Relaxed surfaces of N3Mn4Li2SNa (P4mm)

Miller indices refer to the conventional cell with roughly a = 3.6 Å, c = 11.1 Å. A slab's termination, or an adsorbate's site, needn't be the most stable one. Unless it was free, the lattice is the bulk crystal's, which may come from another functional.

A (001) slab (4 Li, 8 Mn, 6 N, 2 Na and 2 S atoms, net moment 0.6 μB), relaxed in r2SCAN with the first 11 atoms held:
22
Lattice="3.7341 0 0 0 3.7341 0 0 0 33.9846" pbc="T T F"
N 1.867 1.867 11.577
Mn 1.867 0 12.538
Mn 0 1.867 12.538
N 0 0 14.78
Mn 1.867 0 15.224
Mn 0 1.867 15.224
N 1.867 1.867 15.76
Na 1.867 1.867 18.224
S 0 0 19.398
Li 1.867 0 20.784
Li 0 1.867 20.784
Na 1.867 1.867 7.63
S 0 0 8.553
Li 1.867 0 10.054
Li 0 1.867 10.054
N 1.867 1.867 22.478
Mn 1.867 0 23.238
Mn 0 1.867 23.473
N 0 0 25.59
Mn 1.867 0 26.077
Mn 0 1.867 26.075
N 1.867 1.867 26.578
